Relaxed structures from a DFT study of interstitial O at the metastable form of the coincidence interface of Al-terminated θ-CuAl2(001) with N-terminated WC-type TaN(0001)

They can include metastable forms and reference structures, such as a clean host or a free molecule. Learned potentials proposed many of the starting structures, and made any amorphous part.

A slab (Al70Cu35N60OTa45), relaxed in r2SCAN with the first 48 atoms held:
211
Lattice="6.0007 6.0007 0 -12.0015 6.0007 0 0 0 35.68" pbc="T T F"
Ta 0.406 1.334 13.439
Ta 2.379 3.336 13.401
Ta -6.038 5.78 13.444
Ta -8.828 6.54 13.379
Ta -4.007 7.711 13.428
Ta -4.772 10.523 13.443
Ta -2.414 2.139 13.466
Ta -5.202 2.934 13.484
Ta -0.398 4.147 13.478
Ta -3.206 4.921 13.535
Ta 4.409 5.306 13.467
Ta 1.585 6.112 13.48
Ta -1.187 6.921 13.515
Ta -6.847 8.548 13.485
Ta -2.041 9.744 13.464
N 0.813 2.938 14.83
N -1.954 3.702 14.824
N -4.922 4.561 14.791
N -7.68 5.395 14.809
N 0.007 5.747 14.82
N -10.389 6.131 14.807
N -2.795 6.582 14.825
N -5.625 7.399 14.766
N 2.019 7.687 14.844
N -8.499 8.133 14.788
N -3.623 9.255 14.849
N -1.195 0.928 14.883
N 2.797 4.888 14.87
N -6.329 10.164 14.871
N -0.79 8.56 15.039
Al -6.528 4.344 15.823
Al -5.279 8.895 15.844
Al -0.747 2.615 15.869
Al 3.145 6.457 15.865
Al -8.827 6.557 15.943
Al -2.45 8.074 15.897
Al -5.905 11.74 15.856
Al 2.391 3.307 15.981
Cu -4.434 6.116 15.994
Al 0.831 8.003 16.276
Cu -2.296 4.646 16.617
Al 0.194 5.395 16.667
Al -6.345 6.666 17.546
Al -4.558 4.31 17.619
Cu -1.106 0.701 17.705
Cu -2.805 2.608 17.842
Cu -3.472 9.281 17.811
Cu -8.476 8.254 17.87
O -0.914 8.636 5.162
N -0.839 8.565 6.381
N -1.269 1 6.52
N 0.726 2.992 6.515
N -2.066 3.792 6.543
N -4.873 4.585 6.523
N 2.745 4.986 6.515
N -7.641 5.362 6.502
N -0.06 5.817 6.525
N -10.468 6.192 6.514
N -2.858 6.6 6.525
N -5.666 7.393 6.503
N 1.91 7.787 6.525
N -8.472 8.184 6.506
N -3.638 9.367 6.505
N -6.458 10.201 6.513
Ta 0.373 1.349 7.565
Ta -2.441 2.154 7.592
Ta -5.182 2.968 7.633
Ta 2.372 3.353 7.56
Ta -0.429 4.164 7.589
Ta -3.215 4.94 7.619
Ta 4.372 5.353 7.573
Ta -6.022 5.75 7.556
Ta 1.573 6.152 7.581
Ta -8.821 6.533 7.571
Ta -1.244 6.906 7.635
Ta -4.026 7.746 7.557
Ta -6.827 8.551 7.558
Ta -2.061 9.786 7.607
Ta -4.81 10.544 7.579
N -1.214 0.933 9.14
N 0.786 2.937 9.134
N 2.794 4.936 9.14
N -7.618 5.332 9.14
N -10.416 6.133 9.131
N -5.607 7.33 9.137
N -8.408 8.134 9.123
N -0.815 8.538 9.098
N -3.611 9.34 9.144
N -6.409 10.132 9.132
N -2.009 3.732 9.171
N -4.798 4.527 9.173
N -0.011 5.732 9.161
N -2.801 6.52 9.175
N 1.993 7.736 9.161
Ta 0.388 1.331 10.543
Ta 2.392 3.334 10.535
Ta -8.812 6.532 10.53
Ta -6.808 8.533 10.545
Ta -4.811 10.53 10.547
Ta -2.408 2.131 10.572
Ta -5.212 2.931 10.577
Ta -0.409 4.132 10.57
Ta -3.206 4.927 10.594
Ta 4.394 5.332 10.555
Ta -6.007 5.731 10.551
Ta 1.593 6.134 10.568
Ta -1.204 6.934 10.581
Ta -4.005 7.725 10.551
Ta -2.004 9.727 10.555
N -1.21 0.929 11.994
N 0.786 2.931 11.978
N -2.015 3.736 12.026
N -4.815 4.536 12.025
N 2.799 4.939 11.991
N -7.615 5.332 11.978
N -0.011 5.742 12.017
N -10.424 6.135 11.97
N -2.797 6.52 12.024
N -5.625 7.347 11.979
N 1.985 7.739 12.017
N -8.413 8.143 11.965
N -0.81 8.539 12.022
N -3.606 9.33 11.985
N -6.41 10.134 11.998
Cu 1.27 1.341 17.722
Cu 2.111 6.447 18.09
Cu -0.432 3.442 18.181
Cu -6.977 3.911 18.22
Cu -3.821 6.728 18.235
Cu -6.105 9.141 18.188
Al -8.836 5.575 18.511
Al 3.821 4.665 18.899
Al -2.375 4.768 19.241
Al -1.721 7.692 19.21
Al -5.537 11.481 19.315
Al 1.674 2.99 19.613
Al 0.25 5.697 19.554
Al -4.452 2.562 19.73
Al -1.521 1.545 19.813
Al -5.616 5.471 19.813
Al -7.354 7.47 19.893
Al -4.383 8.655 19.917
Cu 2.405 6.387 20.608
Cu -9.631 6.654 20.571
Cu -6.584 3.388 20.684
Cu -0.572 3.614 20.678
Cu -3.519 6.444 20.701
Cu -6.532 9.599 20.666
Al 4.495 5.576 21.809
Al 0.402 1.525 21.906
Al -7.651 5.466 21.87
Al -1.528 5.563 21.95
Al -8.69 8.625 21.94
Al -4.5 10.519 21.921
Al -2.677 2.567 21.966
Al -4.541 4.384 22.007
Al 1.394 4.517 21.985
Al -5.643 7.388 21.954
Al 0.371 7.428 21.974
Al -2.609 8.514 21.95
Cu -6.659 3.467 23.125
Cu -0.594 3.526 23.115
Cu -9.601 6.507 23.131
Cu -3.566 6.472 23.109
Cu 2.388 6.5 23.14
Cu -6.571 9.543 23.133
Al 3.323 4.411 23.988
Al -7.507 7.415 24.068
Al -4.598 8.505 24.15
Al -5.717 11.675 24.123
Al -1.627 1.568 24.167
Al -5.663 5.49 24.209
Al -2.681 4.412 24.269
Al 1.447 2.437 24.424
Al -4.627 2.479 24.36
Al -8.754 4.476 24.384
Al 0.376 5.456 24.391
Al -1.574 7.4 24.366
Cu -6.698 3.387 25.568
Cu -0.59 3.411 25.59
Cu -3.662 6.598 25.566
Al 2.628 6.348 25.864
Al -6.657 9.769 25.888
Cu -6.008 7.181 26.141
Cu -0.771 0.836 26.319
Cu 2.87 3.925 26.278
Cu 0.239 7.166 26.275
Cu -2.88 2.796 26.373
Al -4.736 4.564 26.515
Al -10.463 5.744 26.54
Al -1.752 5.365 26.605
Al -8.441 7.649 26.557
Al -4.083 9.013 26.674
Al -7.671 5.157 26.824
Cu 1.165 2.304 26.981
Cu 0.801 4.909 27.161
Cu -2.009 7.795 27.23
Al -0.876 3.263 28.181
Al 4.034 5.363 28.165
Al -3.935 6.605 28.168
Al -0.056 8.888 28.249
Al 1.976 7.119 28.415
Al -6.497 8.031 28.514
Al 0.221 0.869 28.791
Al 2.795 3.079 28.754
Al -3.486 3.873 28.757
Al -0.582 6.22 28.821
Al -5.118 10.326 28.894
Al -8.96 6.353 28.979
Al -2.533 9.634 28.977
Al -6.187 5.374 29.139

A slab (Al70Cu35N60OTa45), relaxed in r2SCAN with the first 48 atoms held:
211
Lattice="6.0007 6.0007 0 -12.0015 6.0007 0 0 0 35.68" pbc="T T F"
Ta 0.406 1.334 13.439
Ta 2.379 3.336 13.401
Ta -6.038 5.78 13.444
Ta -8.828 6.54 13.379
Ta -4.007 7.711 13.428
Ta -4.772 10.523 13.443
Ta -2.414 2.139 13.466
Ta -5.202 2.934 13.484
Ta -0.398 4.147 13.478
Ta -3.206 4.921 13.535
Ta 4.409 5.306 13.467
Ta 1.585 6.112 13.48
Ta -1.187 6.921 13.515
Ta -6.847 8.548 13.485
Ta -2.041 9.744 13.464
N 0.813 2.938 14.83
N -1.954 3.702 14.824
N -4.922 4.561 14.791
N -7.68 5.395 14.809
N 0.007 5.747 14.82
N -10.389 6.131 14.807
N -2.795 6.582 14.825
N -5.625 7.399 14.766
N 2.019 7.687 14.844
N -8.499 8.133 14.788
N -3.623 9.255 14.849
N -1.195 0.928 14.883
N 2.797 4.888 14.87
N -6.329 10.164 14.871
N -0.79 8.56 15.039
Al -6.528 4.344 15.823
Al -5.279 8.895 15.844
Al -0.747 2.615 15.869
Al 3.145 6.457 15.865
Al -8.827 6.557 15.943
Al -2.45 8.074 15.897
Al -5.905 11.74 15.856
Al 2.391 3.307 15.981
Cu -4.434 6.116 15.994
Al 0.831 8.003 16.276
Cu -2.296 4.646 16.617
Al 0.194 5.395 16.667
Al -6.345 6.666 17.546
Al -4.558 4.31 17.619
Cu -1.106 0.701 17.705
Cu -2.805 2.608 17.842
Cu -3.472 9.281 17.811
Cu -8.476 8.254 17.87
N -1.285 1.008 6.515
N 0.716 3.008 6.51
N -2.081 3.806 6.535
N -4.876 4.602 6.535
N 2.718 5.011 6.513
N -7.678 5.402 6.508
N -0.08 5.806 6.534
N -10.485 6.207 6.499
N -2.877 6.602 6.536
N -5.68 7.405 6.512
N 1.92 7.806 6.533
N -8.483 8.209 6.498
N -0.877 8.601 6.533
N -3.679 9.405 6.512
N -6.485 10.209 6.506
Ta 0.368 1.355 7.565
Ta -2.43 2.154 7.592
Ta -5.227 2.952 7.6
Ta 2.369 3.357 7.561
Ta -0.429 4.154 7.589
Ta -3.226 4.952 7.605
Ta 4.369 5.357 7.573
Ta -6.029 5.753 7.578
Ta 1.571 6.155 7.591
Ta -8.831 6.555 7.553
Ta -1.226 6.951 7.603
Ta -4.029 7.754 7.579
Ta -6.83 8.556 7.566
Ta -2.028 9.753 7.578
Ta -4.832 10.555 7.564
N -1.212 0.933 9.141
N 0.786 2.936 9.135
N 2.791 4.938 9.139
N -7.603 5.324 9.136
N -10.412 6.129 9.124
N -5.606 7.33 9.14
N -8.407 8.135 9.124
N -3.603 9.326 9.14
N -6.409 10.132 9.134
N -2.01 3.733 9.162
N -4.803 4.528 9.163
N -0.008 5.734 9.161
N -2.801 6.525 9.165
N 1.991 7.733 9.161
N -0.803 8.526 9.162
Ta 0.388 1.331 10.541
Ta 2.391 3.334 10.535
Ta -8.81 6.53 10.524
Ta -6.809 8.534 10.547
Ta -4.809 10.529 10.542
Ta -2.409 2.132 10.571
Ta -5.208 2.931 10.581
Ta -0.411 4.133 10.568
Ta -3.208 4.929 10.588
Ta 4.394 5.333 10.554
Ta -6.007 5.731 10.555
Ta 1.593 6.134 10.569
Ta -1.205 6.93 10.585
Ta -4.005 7.725 10.554
Ta -2.004 9.727 10.557
N -1.21 0.93 11.993
N 0.785 2.931 11.978
N -2.016 3.737 12.025
N -4.813 4.538 12.026
N 2.799 4.939 11.992
N -7.615 5.333 11.98
N -0.01 5.74 12.019
N -10.423 6.135 11.968
N -2.799 6.518 12.026
N -5.626 7.349 11.982
N 1.987 7.738 12.019
N -8.415 8.142 11.964
N -0.809 8.538 12.023
N -3.607 9.33 11.986
N -6.409 10.135 11.997
Cu 1.287 1.324 17.739
Cu 2.147 6.438 18.121
Cu -0.427 3.436 18.162
Cu -6.977 3.907 18.203
Cu -3.826 6.725 18.236
Cu -6.105 9.14 18.2
Al -8.826 5.567 18.481
Al 3.835 4.66 18.911
Al -2.378 4.797 19.225
Al -1.719 7.68 19.177
Al -5.55 11.486 19.323
Al 1.666 3.025 19.612
Al 0.256 5.696 19.554
Al -1.609 1.5 19.817
Al -4.392 2.539 19.762
Al -5.591 5.465 19.803
Al -7.325 7.477 19.894
Al -4.41 8.614 19.914
Cu -9.632 6.682 20.479
Cu -6.548 3.346 20.641
Cu -0.62 3.61 20.622
Cu -3.535 6.448 20.735
Cu 2.379 6.353 20.704
Cu -6.539 9.598 20.689
Al -7.659 5.436 21.692
Al 0.337 1.467 21.762
Al 4.423 5.508 21.9
Al -1.553 5.576 21.942
Al -2.584 8.508 21.931
Al -4.533 10.484 21.907
Al -2.698 2.503 22.021
Al -4.477 4.396 21.989
Al 1.372 4.495 22.02
Al -5.641 7.376 22.027
Al 0.392 7.409 22.032
Al -8.725 8.625 21.957
Cu -0.669 3.549 23.037
Cu -9.619 6.481 23.046
Cu -6.582 3.5 23.058
Cu -3.571 6.518 23.184
Cu -6.645 9.487 23.157
Cu 2.414 6.425 23.271
Al 1.264 2.45 24.061
Al -8.613 4.467 24.063
Al -7.526 7.307 24.064
Al -5.742 11.632 24.054
Al -1.573 1.607 24.246
Al -5.534 5.451 24.242
Al -2.627 4.515 24.339
Al -1.62 7.542 24.342
Al -4.646 8.575 24.297
Al -4.633 2.564 24.378
Al 3.32 4.261 24.376
Al 0.285 5.553 24.357
Cu -6.689 3.586 25.565
Cu -0.574 3.554 25.558
Cu -3.692 6.599 25.733
Al 2.521 6.437 25.769
Al -9.603 6.456 25.823
Cu 0.013 1.112 26.126
Cu -2.818 2.788 26.246
Cu 1.744 3.035 26.312
Al -7.839 8.541 26.418
Al -3.2 9.486 26.398
Al -6.811 6.049 26.451
Al -6.192 10.674 26.554
Cu -5.409 8.285 26.724
Cu -1.601 7.579 26.836
Al -4.634 4.431 26.933
Cu 0.866 7.974 26.862
Cu 0.629 5.291 26.976
Al -1.954 5.118 27.086
Cu 3.296 4.668 27.223
Al -0.185 3.001 28.006
Al -8.768 5.698 28.336
Al -3.952 6.964 28.282
Al 2.364 6.583 28.483
Al -11.385 6.439 28.559
Al -9.415 8.514 28.639
Al -2.738 3.095 28.805
Al -0.396 6.591 28.793
Al -4.681 9.65 28.772
Al -6.791 7.776 28.854
Al -1.874 8.995 28.851
Al -6.161 5.229 29.038
Al -7.246 10.533 29.177
O -3.5 8.375 29.437
Al -5.21 2.792 29.45

A slab (Al70Cu35N60Ta45), relaxed in r2SCAN with the first 48 atoms held:
210
Lattice="6.0007 6.0007 0 -12.0015 6.0007 0 0 0 35.68" pbc="T T F"
Ta 0.406 1.334 13.439
Ta 2.379 3.336 13.401
Ta -6.038 5.78 13.444
Ta -8.828 6.54 13.379
Ta -4.007 7.711 13.428
Ta -4.772 10.523 13.443
Ta -2.414 2.139 13.466
Ta -5.202 2.934 13.484
Ta -0.398 4.147 13.478
Ta -3.206 4.921 13.535
Ta 4.409 5.306 13.467
Ta 1.585 6.112 13.48
Ta -1.187 6.921 13.515
Ta -6.847 8.548 13.485
Ta -2.041 9.744 13.464
N 0.813 2.938 14.83
N -1.954 3.702 14.824
N -4.922 4.561 14.791
N -7.68 5.395 14.809
N 0.007 5.747 14.82
N -10.389 6.131 14.807
N -2.795 6.582 14.825
N -5.625 7.399 14.766
N 2.019 7.687 14.844
N -8.499 8.133 14.788
N -3.623 9.255 14.849
N -1.195 0.928 14.883
N 2.797 4.888 14.87
N -6.329 10.164 14.871
N -0.79 8.56 15.039
Al -6.528 4.344 15.823
Al -5.279 8.895 15.844
Al -0.747 2.615 15.869
Al 3.145 6.457 15.865
Al -8.827 6.557 15.943
Al -2.45 8.074 15.897
Al -5.905 11.74 15.856
Al 2.391 3.307 15.981
Cu -4.434 6.116 15.994
Al 0.831 8.003 16.276
Cu -2.296 4.646 16.617
Al 0.194 5.395 16.667
Al -6.345 6.666 17.546
Al -4.558 4.31 17.619
Cu -1.106 0.701 17.705
Cu -2.805 2.608 17.842
Cu -3.472 9.281 17.811
Cu -8.476 8.254 17.87
N -1.286 1.008 6.515
N 0.716 3.008 6.51
N -2.082 3.806 6.535
N -4.876 4.602 6.535
N 2.718 5.011 6.513
N -7.678 5.402 6.508
N -0.08 5.806 6.534
N -10.485 6.207 6.499
N -2.877 6.602 6.536
N -5.68 7.405 6.512
N 1.92 7.806 6.533
N -8.483 8.209 6.498
N -0.877 8.601 6.533
N -3.679 9.405 6.512
N -6.485 10.209 6.506
Ta 0.368 1.355 7.565
Ta -2.43 2.154 7.592
Ta -5.227 2.952 7.6
Ta 2.369 3.357 7.561
Ta -0.429 4.154 7.589
Ta -3.226 4.952 7.605
Ta 4.369 5.357 7.573
Ta -6.029 5.753 7.578
Ta 1.571 6.155 7.591
Ta -8.831 6.555 7.553
Ta -1.227 6.951 7.603
Ta -4.029 7.754 7.579
Ta -6.831 8.556 7.566
Ta -2.028 9.753 7.578
Ta -4.832 10.555 7.564
N -1.212 0.933 9.141
N 0.786 2.936 9.135
N 2.791 4.938 9.14
N -7.603 5.325 9.136
N -10.412 6.129 9.124
N -5.606 7.33 9.14
N -8.407 8.135 9.124
N -3.603 9.326 9.14
N -6.409 10.132 9.134
N -2.01 3.734 9.162
N -4.803 4.528 9.163
N -0.008 5.734 9.161
N -2.801 6.525 9.165
N 1.991 7.733 9.161
N -0.803 8.526 9.162
Ta 0.388 1.331 10.541
Ta 2.391 3.334 10.535
Ta -8.81 6.53 10.524
Ta -6.809 8.534 10.547
Ta -4.809 10.529 10.542
Ta -2.409 2.132 10.571
Ta -5.208 2.931 10.581
Ta -0.41 4.133 10.568
Ta -3.208 4.929 10.588
Ta 4.394 5.333 10.554
Ta -6.007 5.731 10.555
Ta 1.593 6.134 10.569
Ta -1.205 6.93 10.585
Ta -4.005 7.725 10.554
Ta -2.004 9.727 10.557
N -1.21 0.93 11.993
N 0.785 2.931 11.978
N -2.015 3.737 12.025
N -4.813 4.538 12.026
N 2.799 4.939 11.992
N -7.615 5.333 11.98
N -0.01 5.74 12.019
N -10.423 6.135 11.968
N -2.799 6.518 12.026
N -5.626 7.349 11.982
N 1.987 7.738 12.019
N -8.415 8.142 11.964
N -0.809 8.538 12.023
N -3.607 9.33 11.986
N -6.409 10.135 11.997
Cu 1.286 1.325 17.729
Cu 2.149 6.438 18.12
Cu -0.422 3.429 18.162
Cu -6.978 3.905 18.203
Cu -3.828 6.725 18.238
Cu -6.104 9.14 18.201
Al -8.828 5.566 18.489
Al 3.835 4.656 18.905
Al -2.371 4.796 19.222
Al -1.715 7.675 19.169
Al -5.548 11.486 19.323
Al 0.261 5.683 19.549
Al 1.671 3.006 19.622
Al -1.604 1.492 19.819
Al -4.389 2.543 19.763
Al -5.599 5.465 19.802
Al -7.333 7.478 19.896
Al -4.405 8.622 19.917
Cu -9.63 6.667 20.501
Cu -6.552 3.344 20.639
Cu -0.615 3.601 20.622
Cu 2.378 6.346 20.695
Cu -3.536 6.447 20.729
Cu -6.539 9.599 20.69
Al -7.653 5.439 21.704
Al 0.342 1.463 21.772
Al 4.417 5.507 21.906
Al -1.553 5.567 21.933
Al -2.587 8.507 21.934
Al -4.528 10.492 21.912
Al -2.705 2.494 22.02
Al -4.485 4.388 21.981
Al 1.378 4.484 22.021
Al -5.65 7.378 22.024
Al 0.386 7.403 22.021
Al -8.716 8.626 21.973
Cu -0.668 3.538 23.034
Cu -6.59 3.492 23.058
Cu -9.61 6.487 23.069
Cu -3.577 6.508 23.165
Cu -6.63 9.494 23.151
Cu 2.403 6.416 23.261
Al 1.276 2.462 24.076
Al -8.606 4.473 24.076
Al -7.52 7.347 24.101
Al -5.75 11.636 24.056
Al -1.59 1.598 24.245
Al -5.561 5.45 24.221
Al -2.642 4.489 24.309
Al 0.263 5.551 24.348
Al -4.63 8.577 24.287
Al -4.654 2.554 24.372
Al 3.36 4.256 24.423
Al -1.627 7.537 24.351
Cu -0.584 3.547 25.55
Cu -6.712 3.598 25.576
Cu -3.711 6.572 25.677
Al -9.611 6.45 25.818
Al 2.48 6.433 25.758
Cu 0.001 1.107 26.122
Cu -2.835 2.766 26.24
Cu 1.721 2.999 26.356
Al -3.239 9.533 26.43
Al -6.778 6.059 26.468
Al -7.868 8.496 26.514
Al -6.234 10.67 26.559
Cu -5.416 8.303 26.692
Cu -1.673 7.613 26.844
Al -4.642 4.422 26.913
Cu 0.811 7.963 26.851
Al -1.955 5.117 27.014
Cu 0.618 5.27 26.999
Cu 3.267 4.668 27.2
Al -0.234 2.995 28.003
Al -3.899 6.968 28.184
Al -8.77 5.79 28.358
Al -11.401 6.465 28.543
Al 2.336 6.591 28.475
Al -9.415 8.58 28.724
Al -2.784 3.128 28.793
Al -0.47 6.61 28.788
Al -1.982 9.095 28.845
Al -4.665 9.7 28.795
Al -6.709 7.828 28.927
Al -6.151 5.266 29.035
Al -7.285 10.575 29.171
Al -5.272 2.812 29.406

A slab (Al70Cu35N60OTa45), relaxed in r2SCAN with the first 48 atoms held:
211
Lattice="6.0007 6.0007 0 -12.0015 6.0007 0 0 0 35.68" pbc="T T F"
Ta 0.406 1.334 13.439
Ta 2.379 3.336 13.401
Ta -6.038 5.78 13.444
Ta -8.828 6.54 13.379
Ta -4.007 7.711 13.428
Ta -4.772 10.523 13.443
Ta -2.414 2.139 13.466
Ta -5.202 2.934 13.484
Ta -0.398 4.147 13.478
Ta -3.206 4.921 13.535
Ta 4.409 5.306 13.467
Ta 1.585 6.112 13.48
Ta -1.187 6.921 13.515
Ta -6.847 8.548 13.485
Ta -2.041 9.744 13.464
N 0.813 2.938 14.83
N -1.954 3.702 14.824
N -4.922 4.561 14.791
N -7.68 5.395 14.809
N 0.007 5.747 14.82
N -10.389 6.131 14.807
N -2.795 6.582 14.825
N -5.625 7.399 14.766
N 2.019 7.687 14.844
N -8.499 8.133 14.788
N -3.623 9.255 14.849
N -1.195 0.928 14.883
N 2.797 4.888 14.87
N -6.329 10.164 14.871
N -0.79 8.56 15.039
Al -6.528 4.344 15.823
Al -5.279 8.895 15.844
Al -0.747 2.615 15.869
Al 3.145 6.457 15.865
Al -8.827 6.557 15.943
Al -2.45 8.074 15.897
Al -5.905 11.74 15.856
Al 2.391 3.307 15.981
Cu -4.434 6.116 15.994
Al 0.831 8.003 16.276
Cu -2.296 4.646 16.617
Al 0.194 5.395 16.667
Al -6.345 6.666 17.546
Al -4.558 4.31 17.619
Cu -1.106 0.701 17.705
Cu -2.805 2.608 17.842
Cu -3.472 9.281 17.811
Cu -8.476 8.254 17.87
O -8.836 6.561 3.732
Ta -8.84 6.562 5.461
N -7.628 5.35 6.414
N -10.535 6.186 6.371
N -8.463 8.256 6.372
N 0.746 2.976 6.528
N -5.716 7.406 6.502
N -3.682 9.437 6.502
N -1.239 1.007 6.572
N -2.079 3.796 6.562
N -4.896 4.655 6.578
N 2.718 4.962 6.571
N -0.071 5.801 6.561
N -2.903 6.626 6.554
N 1.911 7.814 6.578
N -0.93 8.619 6.577
N -6.406 10.13 6.577
Ta -4.079 7.802 7.501
Ta 0.418 1.309 7.598
Ta -2.425 2.135 7.619
Ta -5.242 2.966 7.62
Ta 2.414 3.306 7.595
Ta -0.412 4.136 7.59
Ta -3.225 4.948 7.625
Ta 4.378 5.347 7.627
Ta -6.109 5.76 7.598
Ta 1.589 6.149 7.618
Ta -1.224 6.948 7.622
Ta -6.946 8.542 7.578
Ta -2.036 9.83 7.599
Ta -4.817 10.67 7.576
N 0.781 2.941 9.131
N -5.615 7.33 9.117
N -3.602 9.335 9.117
N -1.23 0.937 9.168
N -2.009 3.73 9.17
N -4.785 4.511 9.18
N 2.787 4.956 9.166
N -7.536 5.256 9.171
N -0.004 5.733 9.169
N -10.515 6.133 9.156
N -2.784 6.509 9.172
N 1.997 7.728 9.182
N -8.411 8.238 9.156
N -0.786 8.508 9.178
N -6.432 10.155 9.158
Ta -8.813 6.533 10.416
Ta 2.391 3.34 10.545
Ta -4.004 7.724 10.54
Ta -6.816 8.542 10.546
Ta -4.817 10.536 10.541
Ta 0.381 1.331 10.552
Ta -2.409 2.133 10.585
Ta -5.201 2.925 10.595
Ta -0.411 4.134 10.576
Ta -3.204 4.927 10.597
Ta 4.388 5.338 10.581
Ta -6.001 5.724 10.557
Ta 1.592 6.134 10.584
Ta -1.203 6.926 10.593
Ta -1.996 9.72 10.56
N -1.212 0.934 12.007
N 0.782 2.934 11.989
N -2.015 3.74 12.032
N -4.812 4.537 12.034
N 2.795 4.94 12.005
N -7.617 5.334 11.968
N -0.013 5.74 12.025
N -10.415 6.136 11.954
N -2.802 6.522 12.025
N -5.621 7.349 11.981
N 1.987 7.738 12.028
N -8.417 8.134 11.95
N -0.809 8.537 12.031
N -3.607 9.325 11.985
N -6.409 10.135 12.004
Cu 1.271 1.342 17.722
Cu 2.111 6.447 18.09
Cu -0.432 3.443 18.181
Cu -6.976 3.913 18.22
Cu -3.821 6.729 18.235
Cu -6.105 9.143 18.188
Al -8.835 5.575 18.511
Al 3.821 4.667 18.901
Al -2.374 4.77 19.239
Al -1.721 7.694 19.209
Al -5.537 11.482 19.314
Al 1.674 2.994 19.611
Al 0.251 5.701 19.554
Al -4.452 2.565 19.73
Al -1.519 1.547 19.813
Al -5.615 5.474 19.812
Al -7.352 7.473 19.893
Al -4.383 8.657 19.916
Cu 2.406 6.392 20.609
Cu -9.63 6.658 20.569
Cu -6.584 3.39 20.684
Cu -0.571 3.617 20.677
Cu -3.519 6.446 20.7
Cu -6.532 9.602 20.666
Al 4.495 5.579 21.809
Al 0.402 1.528 21.906
Al -7.651 5.469 21.869
Al -1.528 5.566 21.949
Al -2.609 8.517 21.949
Al -8.688 8.629 21.939
Al -4.499 10.522 21.92
Al -2.677 2.57 21.965
Al -4.541 4.387 22.006
Al 1.396 4.52 21.984
Al -5.643 7.392 21.954
Al 0.371 7.431 21.974
Cu -6.659 3.471 23.124
Cu -0.593 3.53 23.114
Cu -9.6 6.511 23.129
Cu -3.566 6.475 23.108
Cu 2.389 6.503 23.14
Cu -6.569 9.546 23.133
Al 3.324 4.413 23.989
Al -7.507 7.418 24.069
Al -4.597 8.508 24.15
Al -5.716 11.678 24.123
Al -1.625 1.572 24.166
Al -5.663 5.493 24.207
Al -2.68 4.416 24.267
Al 1.448 2.44 24.425
Al -4.627 2.483 24.359
Al -8.753 4.48 24.383
Al 0.376 5.461 24.389
Al -1.574 7.404 24.365
Cu -6.697 3.389 25.568
Cu -0.587 3.417 25.589
Cu -3.661 6.601 25.564
Al 2.631 6.352 25.863
Al -6.654 9.767 25.887
Cu -6.008 7.176 26.143
Cu -0.77 0.846 26.319
Cu 2.877 3.929 26.281
Cu 0.24 7.17 26.273
Cu -2.877 2.802 26.372
Al -4.738 4.568 26.514
Al -10.464 5.749 26.538
Al -1.752 5.368 26.604
Al -8.439 7.649 26.56
Al -4.083 9.017 26.673
Al -7.676 5.155 26.827
Cu 1.168 2.311 26.982
Cu 0.806 4.915 27.158
Cu -2.01 7.797 27.228
Al -0.872 3.272 28.181
Al 4.037 5.368 28.163
Al -3.94 6.608 28.167
Al -0.057 8.89 28.248
Al 1.979 7.124 28.413
Al -6.495 8.03 28.514
Al 0.223 0.874 28.788
Al 2.803 3.079 28.755
Al -3.486 3.878 28.755
Al -0.579 6.224 28.817
Al -5.122 10.329 28.891
Al -8.964 6.349 28.982
Al -2.537 9.629 28.979
Al -6.192 5.374 29.142
